Relaxed structures: In0.1875Ga0.8125As/Al0.125Ga0.875As0.8125Sb0.1875 on GaAs(001)

Each layer is strained to the substrate's lattice, and an alloy is one quasirandom cell.

A superlattice of the two layers (Al4As43Ga40In4Sb5), relaxed in r2SCAN:
96
Lattice="7.9917 0 0 0 7.9917 0 0 0 34.8891" pbc="T T T"
In 0.007 0.004 0.694
Ga 3.99 0.096 0.744
Ga 7.966 3.993 0.725
Ga 4.02 3.916 0.774
As 2.091 0.024 2.237
As 5.901 0.022 2.23
As 2.003 3.981 2.152
As 5.987 3.978 2.196
Ga 2.03 2.021 3.63
Ga 5.958 2.006 3.643
Ga 2.055 5.98 3.59
Ga 5.936 5.99 3.603
As 0.003 5.997 4.902
As 0.002 1.998 4.955
As 3.992 2.01 5.12
As 3.993 5.986 5.112
Ga 3.995 3.999 6.548
Ga 3.994 0 6.555
In -0.001 4.012 6.556
In 0.002 7.978 6.557
As 2.106 4 8.066
As 5.885 4 8.066
As 2.093 7.989 8.086
As 5.899 7.989 8.086
Ga 2.054 2.009 9.479
Ga 5.937 2.011 9.483
Ga 2.055 5.984 9.484
Ga 5.935 5.982 9.488
As 0.002 2.08 10.809
As 0.002 5.911 10.81
As 3.993 1.991 10.975
As 3.992 6 10.975
In 7.989 -0.001 12.349
Ga 0.01 3.996 12.316
Ga 3.986 3.998 12.373
Ga 3.998 7.988 12.403
As 6.003 3.999 13.745
As 1.989 3.998 13.79
As 2.078 7.986 13.887
As 5.913 7.986 13.893
Ga 2.022 2.017 15.245
Ga 5.973 2.049 15.213
Ga 5.985 5.94 15.232
Ga 2.011 5.971 15.261
As 7.978 2.017 16.604
As 4.013 2.037 16.678
As 4.013 5.951 16.681
As 7.98 5.965 16.653
Al 7.89 0.019 17.989
Ga 4.084 7.988 18.045
Ga 0.009 3.964 18.082
Ga 3.99 3.994 18.151
Sb 1.977 0.017 19.539
As 6.018 0.026 19.537
As 6.022 3.971 19.512
As 1.973 3.964 19.563
Ga 6.073 5.971 20.897
Al 6.002 2.024 20.992
Ga 1.893 5.903 21.017
Ga 2 2.07 21.113
As 7.958 2.032 22.475
As 4.039 2.052 22.476
Sb 4.021 5.97 22.462
As 7.943 5.959 22.466
Ga 7.913 -0.001 23.844
Ga 4.096 0.101 23.92
Ga 4.007 3.927 24.034
Ga 7.974 3.992 23.952
Sb 1.989 0.007 25.396
As 6.021 0.014 25.395
As 1.98 3.975 25.416
As 6.008 3.981 25.405
Ga 6.008 2.012 26.827
Ga 5.996 5.977 26.809
Ga 1.982 2.073 26.933
Ga 2 5.905 26.91
As 4.03 2.018 28.284
As 7.954 2.029 28.291
As 4.031 5.968 28.283
As 7.961 5.958 28.289
Al 7.894 0.009 29.639
Ga 4.024 3.995 29.739
Ga 4.076 7.988 29.68
Ga 7.963 3.98 29.752
As 2.002 3.971 31.142
Sb 1.977 0.015 31.19
As 6.013 0.025 31.178
As 5.989 3.978 31.184
Al 5.986 2.014 32.647
Ga 1.917 5.875 32.635
Ga 6.052 5.986 32.558
Ga 2.019 2.105 32.722
As 4.021 2.023 34.139
As 7.977 2.11 34.068
As 7.963 5.887 34.067
Sb 4.005 5.985 34.136
